Relaxed structures from a DFT study of Cl on O's site in amorphous InGaZnO4 of low density (4.75 g/cm³)

They can include metastable forms and reference structures, such as a clean host or a free molecule. Learned potentials proposed many of the starting structures, and made any amorphous part.

A periodic cell (ClGa24In24O95Zn24, charge +1), relaxed in r2SCAN:
168
Lattice="13.8357 0 0 0 13.8357 0 0 0 13.8357" pbc="T T T"
In 0.258 5.353 0.007
O 8.649 8.587 0.118
O 5.289 11.442 0.22
O 6.995 5.236 0.292
In 2.859 7.303 0.312
O 13.287 10.316 0.32
O 2.967 9.466 0.495
O 11.765 7.919 0.644
Zn 1.405 10.636 0.566
O 0.809 7.4 0.714
O 10.209 11.306 0.719
Zn 8.671 4.579 0.977
Ga 8.656 10.279 1.007
O 9.814 6.09 1.231
In 11.505 9.858 1.373
O 8.829 2.778 1.558
Zn 5.772 5.605 1.63
Zn 8.045 13.361 1.646
O 4.138 6.732 1.794
O 13.267 5.361 1.907
Zn 8.569 7.537 1.904
Ga 5.768 11.788 1.949
Zn 11.573 6.289 2.023
O 7.58 11.391 1.966
O 6.089 13.588 2.131
O 9.591 9.253 2.478
O 1.253 10.882 2.542
Zn 0.643 6.733 2.605
O 7.056 6.738 2.659
O 4.739 4.393 2.96
O 8.8 0.377 3.22
Ga 8.466 2.23 3.215
O 4.596 11.255 3.21
O 12.064 10.487 3.276
Ga 3.833 5.932 3.437
O 6.66 2.287 3.52
Ga 2.811 11.015 3.509
Ga 13.797 10.046 3.552
Ga 5.96 0.593 3.722
O 11.207 6.836 3.849
O 0.135 8.215 3.753
O 2.098 6.274 3.989
O 4.395 1.34 4.285
Ga 5.074 3.153 4.292
O 3.106 9.368 4.3
In 10.312 10.041 4.344
Ga 6.595 7.019 4.389
O 9.201 3.094 4.719
O 6.486 8.812 4.666
Zn 9.66 6.926 4.842
Zn 4.895 9.865 4.766
O 2.379 12.318 4.78
Ga 8.612 13.277 4.789
O 4.907 6.441 4.889
O 8.865 11.471 4.926
Zn 12.651 7.191 4.954
O 8.04 6.059 5.191
O 6.813 13.566 5.192
Zn 3.286 0.126 5.253
In 1.724 8.267 5.334
O 0.348 10.233 5.404
O 3.597 3.769 5.506
O 1.714 1.297 5.583
O 12.5 2.239 5.631
Ga 8.052 4.258 5.603
O 9.277 8.716 5.61
O 13.356 13.126 5.634
O 6.285 3.821 5.687
Zn 1.852 5.35 5.678
O 9.998 0.182 5.768
Zn 10.506 2.08 5.76
In 7.59 10.048 5.864
Ga 0.968 11.935 5.857
Ga 13.82 1.045 6.045
O 0.354 6.762 6.134
O 11.258 10.693 6.216
O 5.762 10.975 6.184
In 11.407 12.684 6.337
Ga 2.482 2.685 6.489
Zn 13.041 3.846 6.534
O 11.729 8.03 6.577
In 4.976 5.129 6.661
Ga 5.92 12.733 6.655
Zn 12.803 9.711 6.796
O 1.099 3.948 6.856
O 11.699 5.103 6.949
O 4.352 13.615 6.9
O 2.565 8.951 7.13
O 3.043 5.838 7.219
O 8.633 4.279 7.388
O 5.704 6.944 7.626
O 10.541 2.44 7.741
In 10.024 8.75 7.668
O 1.169 11.8 7.65
In 12.862 6.793 7.846
O 13.788 1.154 7.95
O 7.995 9.672 7.933
Ga 10.427 4.259 7.991
O 3.027 2.038 8.102
In 3.815 7.667 8.083
O 7.107 12.775 8.094
Zn 11.931 1.389 8.215
O 11.744 13.27 8.324
O 5.328 3.916 8.448
Zn 1.475 9.989 8.363
O 8.921 7.188 8.527
O 13.559 9.034 8.459
In 3.629 0.014 8.818
In 7.318 3.552 8.789
In 1.778 5.114 8.784
In 7 7.973 8.854
In 0.23 13.159 8.921
O 13.624 5.307 9.141
Zn 7.911 11.168 9.1
O 10.854 10.03 9.172
Ga 4.007 2.994 9.332
O 3.981 11.802 9.336
Ga 7.719 13.72 9.541
O 2.525 6.949 9.564
O 11.704 7.368 9.558
O 7.458 1.691 9.694
O 10.571 4.701 9.749
O 4.96 8.588 9.782
Ga 12.328 9.097 9.91
In 11.101 12.004 9.856
O 9.068 12.539 9.996
O 1.954 13.532 10.032
Ga 4.94 10.45 10.052
O 13.239 11.725 10.14
O 4.591 1.474 10.201
O 2.858 4.093 10.232
O 2.021 9.856 10.234
In 9.145 6.237 10.331
O 7.65 4.803 10.355
O 6.705 10.648 10.512
In 12.213 5.649 10.685
Ga 2.329 8.203 10.826
O 7.345 7.64 10.959
In 2.453 11.772 11.034
Ga 6.158 1.455 11.144
O 6.617 13.515 11.112
Cl 0.406 7.141 11.611
Ga 5.379 7.512 11.577
O 5.171 5.687 11.723
O 12.503 9.428 11.687
Zn 3.327 5.129 11.799
O 4.281 10.924 11.786
O 11.367 12.48 11.898
O 10.406 6.341 11.956
O 3.483 7.783 12.147
In 13.141 11.356 12.243
In 6.906 4.512 12.256
Zn 7.649 9.074 12.311
In 6.341 11.868 12.279
O 12.563 4.697 12.549
O 6.563 2.458 12.552
O 1.303 11.712 12.742
Zn 10.693 4.468 12.789
O 9.037 3.726 12.882
O 5.783 8.77 12.897
O 8.112 10.969 12.905
In 9.633 12.448 12.898
O 2.269 5.314 13.355
Zn 13.283 8.465 13.376
Ga 4.42 9.919 13.381
Zn 10.153 7.38 13.518
Zn 8.326 2.029 13.609
O 8.501 0.104 13.706

A periodic cell (ClGa24In24O95Zn24, charge +1), relaxed in HSE06:
168
Lattice="13.8357 0 0 0 13.8357 0 0 0 13.8357" pbc="T T T"
In 0.261 5.343 0.002
O 8.649 8.593 0.12
O 5.293 11.453 0.198
O 6.989 5.211 0.298
In 2.853 7.3 0.301
O 13.277 10.327 0.305
O 2.95 9.465 0.451
O 11.763 7.933 0.647
Zn 1.398 10.663 0.558
O 0.817 7.383 0.711
O 10.206 11.294 0.735
Zn 8.676 4.574 0.97
Ga 8.657 10.27 1.02
O 9.813 6.092 1.232
In 11.509 9.859 1.372
O 8.844 2.78 1.575
Zn 5.763 5.601 1.633
Zn 8.047 13.356 1.662
O 4.112 6.718 1.787
O 13.27 5.355 1.889
Zn 8.553 7.529 1.89
O 7.565 11.386 1.946
Ga 5.758 11.797 1.93
Zn 11.566 6.271 2.043
O 6.088 13.586 2.141
O 9.585 9.257 2.487
O 1.249 10.879 2.542
Zn 0.651 6.724 2.602
O 7.038 6.748 2.661
O 4.723 4.388 2.962
O 8.792 0.382 3.236
Ga 8.469 2.234 3.225
O 4.58 11.232 3.168
O 12.061 10.458 3.27
Ga 3.829 5.929 3.439
O 6.663 2.295 3.522
Ga 2.802 11.023 3.512
Ga 13.796 10.041 3.551
Ga 5.967 0.606 3.722
O 0.14 8.213 3.756
O 11.213 6.783 3.876
O 2.103 6.275 4.001
O 4.401 1.344 4.281
Ga 5.07 3.157 4.294
O 3.096 9.39 4.319
In 10.298 10.068 4.338
Ga 6.596 7.007 4.395
O 9.195 3.094 4.731
O 6.486 8.794 4.697
Zn 4.907 9.872 4.737
O 2.366 12.329 4.77
Ga 8.609 13.281 4.802
O 4.911 6.422 4.889
Zn 9.672 6.94 4.876
O 8.844 11.471 4.92
Zn 12.653 7.205 4.962
O 8.048 6.052 5.185
O 6.814 13.585 5.197
Zn 3.276 0.142 5.25
In 1.722 8.278 5.333
O 0.344 10.238 5.396
O 3.601 3.767 5.521
O 1.71 1.313 5.592
O 12.511 2.245 5.609
Ga 8.051 4.258 5.616
O 9.291 8.737 5.619
O 13.357 13.137 5.629
O 6.284 3.833 5.684
Zn 1.859 5.361 5.698
O 10.006 0.173 5.767
Zn 10.519 2.077 5.752
Ga 0.961 11.939 5.848
In 7.588 10.044 5.864
Ga 13.817 1.052 6.043
O 0.361 6.783 6.145
O 11.269 10.72 6.177
O 5.778 10.995 6.153
In 11.421 12.696 6.334
Ga 2.477 2.696 6.5
Zn 13.039 3.848 6.519
O 11.719 8.033 6.596
Ga 5.913 12.744 6.646
In 4.977 5.121 6.667
Zn 12.787 9.72 6.794
O 1.097 3.953 6.866
O 4.338 13.603 6.901
O 11.711 5.11 6.971
O 2.57 8.926 7.13
O 3.055 5.818 7.244
O 8.634 4.27 7.405
O 1.143 11.794 7.64
O 10.574 2.456 7.731
O 5.697 6.932 7.65
In 10.013 8.744 7.678
In 12.872 6.803 7.846
O 13.769 1.135 7.946
O 7.979 9.659 7.927
Ga 10.435 4.263 7.998
O 3.04 2.035 8.101
In 3.813 7.652 8.088
O 7.078 12.791 8.096
Zn 11.911 1.36 8.252
O 11.725 13.256 8.319
O 5.346 3.903 8.45
Zn 1.485 9.983 8.357
O 13.559 9.047 8.451
O 8.918 7.204 8.562
In 3.638 0.013 8.819
In 7.325 3.555 8.809
In 1.784 5.118 8.802
In 6.992 7.969 8.859
In 0.241 13.159 8.916
O 13.642 5.335 9.147
Zn 7.88 11.176 9.076
O 10.866 10.031 9.151
Ga 4.018 2.985 9.326
O 3.981 11.811 9.344
Ga 7.724 13.724 9.533
O 2.514 6.959 9.557
O 11.727 7.368 9.558
O 7.46 1.691 9.69
O 10.58 4.709 9.753
O 4.949 8.59 9.778
Ga 12.335 9.099 9.898
In 11.093 11.999 9.852
O 9.073 12.538 9.933
O 1.961 13.522 10.018
Ga 4.922 10.446 10.054
O 13.222 11.771 10.145
O 4.603 1.466 10.196
O 2.875 4.091 10.223
O 2.036 9.862 10.236
In 9.14 6.224 10.34
O 7.664 4.786 10.382
O 6.686 10.656 10.5
In 12.224 5.658 10.674
Ga 2.337 8.207 10.824
O 7.325 7.64 10.953
In 2.453 11.779 11.035
Ga 6.165 1.444 11.144
O 6.648 13.516 11.124
Cl 0.412 7.157 11.621
Ga 5.377 7.503 11.578
O 5.18 5.677 11.738
O 12.521 9.444 11.665
Zn 3.337 5.102 11.815
O 4.274 10.933 11.782
O 11.342 12.453 11.897
O 10.402 6.339 11.95
O 3.481 7.752 12.139
In 13.137 11.364 12.23
In 6.898 4.494 12.27
Zn 7.637 9.071 12.322
In 6.347 11.859 12.26
O 6.568 2.45 12.546
O 12.582 4.703 12.523
O 1.289 11.735 12.726
Zn 10.707 4.453 12.754
O 9.052 3.717 12.89
O 5.767 8.774 12.888
O 8.117 10.98 12.893
In 9.643 12.44 12.934
O 2.259 5.302 13.357
Zn 13.282 8.471 13.378
Ga 4.417 9.932 13.374
Zn 10.161 7.371 13.526
Zn 8.351 2.024 13.622
O 8.546 0.105 13.733

A periodic cell (ClGa24In24O95Zn24, charge -1), relaxed in r2SCAN:
168
Lattice="13.8357 0 0 0 13.8357 0 0 0 13.8357" pbc="T T T"
O 8.56 8.623 0.231
O 5.233 11.502 0.248
O 7.056 5.262 0.281
In 2.83 7.273 0.276
O 13.265 10.298 0.334
O 2.924 9.447 0.498
O 0.773 7.394 0.629
Zn 1.368 10.603 0.593
O 11.713 7.936 0.664
O 10.182 11.305 0.72
Zn 8.756 4.585 0.93
Ga 8.637 10.302 1.086
O 9.772 6.135 1.375
In 11.484 9.864 1.404
O 8.841 2.77 1.525
Zn 5.798 5.625 1.591
Zn 8.018 13.399 1.621
O 13.248 5.363 1.777
O 4.115 6.688 1.754
Zn 11.576 6.297 2.043
Zn 8.555 7.573 2.025
O 7.556 11.434 2
Ga 5.746 11.816 1.977
O 6.068 13.614 2.156
Zn 0.619 6.71 2.534
O 9.588 9.295 2.563
O 1.268 10.844 2.585
O 6.988 6.794 2.677
O 4.776 4.381 2.944
O 8.797 0.36 3.211
Ga 8.508 2.226 3.187
O 4.604 11.227 3.241
O 12.086 10.469 3.298
Ga 3.841 5.907 3.416
O 6.706 2.292 3.534
Ga 13.805 9.989 3.58
Ga 2.821 10.968 3.564
Ga 6.018 0.6 3.766
O 0.165 8.161 3.756
O 2.093 6.222 3.943
O 11.264 6.807 3.895
O 4.449 1.331 4.327
Ga 5.11 3.16 4.297
Ga 6.607 6.995 4.43
O 3.148 9.328 4.354
In 10.364 10.078 4.438
O 9.273 3.074 4.675
O 6.522 8.78 4.775
Zn 4.941 9.853 4.815
O 2.409 12.269 4.845
Ga 8.667 13.255 4.791
O 4.904 6.427 4.881
Zn 9.72 6.94 4.904
Zn 12.693 7.128 5.039
O 8.854 11.448 4.973
O 8.092 6.031 5.172
O 6.871 13.571 5.226
Zn 3.335 0.094 5.281
O 12.653 2.269 5.322
In 1.725 8.254 5.381
O 0.365 10.183 5.426
O 1.785 1.286 5.499
O 3.648 3.767 5.506
Zn 10.686 2.042 5.629
Ga 8.107 4.216 5.572
O 13.384 13.115 5.592
O 10.073 0.173 5.713
O 6.324 3.848 5.67
Zn 1.849 5.353 5.655
O 9.343 8.723 5.691
Ga 0.029 1.051 5.936
Ga 0.956 11.902 5.881
In 7.636 10.007 5.978
O 0.39 6.76 6.22
O 11.345 10.788 6.248
O 5.813 10.977 6.223
Ga 2.502 2.67 6.448
Zn 13.034 3.8 6.42
In 11.487 12.783 6.486
O 11.776 8.025 6.602
In 5.003 5.138 6.665
Ga 5.985 12.735 6.691
O 1.115 3.924 6.789
O 11.743 5.131 6.867
Zn 12.804 9.698 6.864
O 4.405 13.598 6.934
O 3.07 5.857 7.189
O 2.551 8.977 7.173
O 8.715 4.129 7.343
O 10.951 2.433 7.529
O 5.695 6.947 7.656
O 1.057 11.736 7.682
O 0.081 1.138 7.802
In 10.065 8.669 7.785
Ga 10.512 4.163 7.875
In 12.784 6.735 7.988
O 8.026 9.625 8.046
O 3.096 2.054 8.063
In 3.809 7.689 8.12
O 7.172 12.776 8.133
O 8.862 7.065 8.44
Zn 1.42 9.945 8.428
O 11.793 13.447 8.446
O 5.411 3.95 8.468
O 13.506 8.976 8.56
Zn 12.23 1.643 8.688
In 1.789 5.124 8.714
In 3.654 0.035 8.843
In 7.411 3.655 8.861
In 7.021 7.868 8.949
In 0.248 13.222 8.914
O 13.649 5.208 9.133
O 10.841 10.178 9.176
Zn 7.96 11.15 9.179
Ga 4.055 3.027 9.297
O 3.909 11.795 9.332
O 11.357 7.525 9.391
O 2.453 6.962 9.533
O 10.753 4.546 9.648
Ga 7.728 13.737 9.593
O 7.494 1.726 9.684
O 4.916 8.621 9.784
Ga 12.207 9.105 9.947
In 11.145 12.114 9.909
O 1.968 13.569 10.044
Ga 4.893 10.465 10.061
O 9.069 12.566 10.116
O 4.612 1.514 10.199
O 2.888 4.122 10.177
In 9.657 6.267 10.171
O 13.29 11.821 10.21
In 12.664 3.69 10.331
O 7.882 4.987 10.31
O 1.96 9.825 10.299
O 6.64 10.752 10.521
Ga 2.137 8.127 10.864
O 7.223 7.744 11.033
In 2.38 11.767 11.031
Ga 6.186 1.541 11.134
O 6.602 13.585 11.15
Cl 0.173 7.094 11.475
Ga 5.324 7.567 11.573
Zn 3.365 5.175 11.75
O 5.215 5.718 11.681
O 12.408 9.478 11.707
O 4.234 10.967 11.803
O 11.364 12.522 11.968
O 10.245 6.37 12.092
O 3.399 7.709 12.102
In 7.078 4.682 12.185
In 13.124 11.377 12.284
In 6.289 11.913 12.288
O 12.656 4.39 12.392
Zn 7.571 9.069 12.417
O 6.631 2.604 12.479
Zn 10.769 4.555 12.562
O 1.29 11.726 12.787
O 9.126 3.755 12.866
O 8.039 10.985 12.943
In 9.577 12.431 12.875
O 5.674 8.786 12.962
O 2.238 5.301 13.274
Zn 13.199 8.437 13.325
Ga 4.362 9.981 13.411
Zn 8.358 2.074 13.548
Zn 10.042 7.392 13.613
O 8.481 0.131 13.683
In 0.2 5.346 13.671

A periodic cell (ClGa24In24O95Zn24, charge -1), relaxed in HSE06:
168
Lattice="13.8357 0 0 0 13.8357 0 0 0 13.8357" pbc="T T T"
O 8.571 8.634 0.228
O 5.239 11.518 0.224
O 7.049 5.241 0.281
In 2.829 7.277 0.269
O 13.256 10.304 0.316
O 2.911 9.456 0.465
O 0.787 7.372 0.633
Zn 1.361 10.633 0.585
O 11.717 7.948 0.671
O 10.182 11.296 0.75
Zn 8.756 4.58 0.926
Ga 8.645 10.29 1.115
O 9.778 6.133 1.362
In 11.493 9.864 1.403
O 8.852 2.773 1.546
Zn 5.79 5.62 1.592
Zn 8.018 13.396 1.639
O 4.095 6.676 1.747
O 13.254 5.354 1.767
Zn 8.544 7.556 1.998
O 7.54 11.427 1.982
Ga 5.734 11.822 1.956
Zn 11.573 6.276 2.061
O 6.066 13.611 2.164
Zn 0.635 6.695 2.538
O 9.585 9.295 2.574
O 1.261 10.842 2.584
O 6.978 6.799 2.676
O 4.764 4.374 2.946
O 8.789 0.365 3.229
Ga 8.507 2.23 3.2
O 4.587 11.206 3.201
O 12.082 10.44 3.295
Ga 3.839 5.901 3.416
O 6.706 2.298 3.54
Ga 13.805 9.982 3.579
Ga 2.811 10.973 3.563
Ga 6.02 0.611 3.764
O 0.17 8.158 3.759
O 2.098 6.211 3.949
O 11.268 6.755 3.917
O 4.451 1.335 4.32
Ga 5.107 3.164 4.302
Ga 6.609 6.985 4.43
O 3.134 9.347 4.371
In 10.352 10.101 4.434
O 9.264 3.075 4.688
O 6.52 8.765 4.793
Zn 4.949 9.857 4.785
O 2.392 12.278 4.832
Ga 8.659 13.258 4.804
O 4.911 6.411 4.878
Zn 9.733 6.955 4.935
Zn 12.696 7.142 5.042
O 8.837 11.448 4.966
O 8.1 6.029 5.164
O 6.865 13.584 5.227
Zn 3.321 0.108 5.273
O 12.653 2.267 5.323
In 1.716 8.274 5.39
O 0.36 10.184 5.42
O 1.78 1.306 5.504
O 3.658 3.764 5.523
Zn 10.684 2.035 5.628
Ga 8.107 4.222 5.587
O 13.384 13.122 5.587
O 10.076 0.159 5.714
O 6.326 3.863 5.669
Zn 1.854 5.369 5.675
O 9.355 8.744 5.699
Ga 0.03 1.053 5.934
Ga 0.946 11.902 5.872
In 7.632 10.004 5.97
O 0.398 6.779 6.226
O 11.355 10.813 6.214
O 5.824 10.991 6.191
Zn 13.041 3.799 6.415
Ga 2.5 2.681 6.457
In 11.498 12.792 6.484
O 11.763 8.019 6.614
In 5.005 5.136 6.671
Ga 5.967 12.742 6.679
O 1.119 3.93 6.798
O 11.753 5.122 6.893
Zn 12.783 9.701 6.864
O 4.38 13.584 6.931
O 3.08 5.845 7.213
O 2.554 8.957 7.18
O 8.716 4.136 7.359
O 10.945 2.427 7.529
O 5.688 6.94 7.68
O 1.033 11.728 7.671
O 0.069 1.115 7.799
In 10.057 8.664 7.795
Ga 10.519 4.151 7.886
In 12.785 6.735 7.988
O 8.009 9.622 8.032
O 3.106 2.049 8.061
In 3.809 7.681 8.127
O 7.13 12.797 8.129
Zn 1.422 9.939 8.429
O 11.789 13.43 8.441
O 5.425 3.939 8.467
O 8.855 7.088 8.477
O 13.504 8.976 8.551
Zn 12.22 1.629 8.69
In 1.8 5.135 8.735
In 3.65 0.033 8.84
In 7.416 3.662 8.874
In 0.247 13.209 8.907
In 7.01 7.88 8.952
O 13.668 5.231 9.142
Zn 7.925 11.165 9.147
O 10.854 10.17 9.153
Ga 4.066 3.017 9.29
O 3.906 11.807 9.341
O 11.362 7.517 9.385
O 2.459 6.969 9.54
Ga 7.733 13.749 9.572
O 7.491 1.733 9.676
O 10.76 4.54 9.655
O 4.899 8.632 9.779
Ga 12.209 9.097 9.934
In 11.131 12.105 9.899
O 9.075 12.571 10.026
O 1.965 13.555 10.028
Ga 4.878 10.469 10.063
O 4.62 1.503 10.192
O 2.907 4.118 10.168
In 9.666 6.252 10.169
O 13.266 11.845 10.209
In 12.689 3.701 10.329
O 7.893 4.97 10.332
O 1.962 9.834 10.305
O 6.623 10.765 10.507
Ga 2.152 8.137 10.866
O 7.196 7.767 11.023
In 2.382 11.775 11.033
Ga 6.193 1.531 11.129
O 6.639 13.589 11.157
Cl 0.196 7.106 11.49
Ga 5.324 7.567 11.582
O 5.225 5.718 11.702
O 12.422 9.477 11.687
Zn 3.382 5.144 11.765
O 4.228 10.98 11.8
O 11.336 12.483 11.96
O 10.241 6.37 12.083
O 3.404 7.71 12.106
In 7.077 4.663 12.195
In 13.117 11.371 12.264
In 6.299 11.911 12.269
O 12.678 4.388 12.391
Zn 7.563 9.079 12.426
O 6.636 2.596 12.469
Zn 10.78 4.559 12.553
O 1.27 11.748 12.768
O 9.142 3.748 12.876
O 8.05 11.005 12.924
In 9.594 12.426 12.927
O 5.667 8.799 12.961
O 2.24 5.292 13.278
Zn 13.204 8.435 13.329
Ga 4.358 9.995 13.403
Zn 8.385 2.072 13.561
Zn 10.061 7.391 13.612
O 8.527 0.134 13.714
In 0.216 5.325 13.68
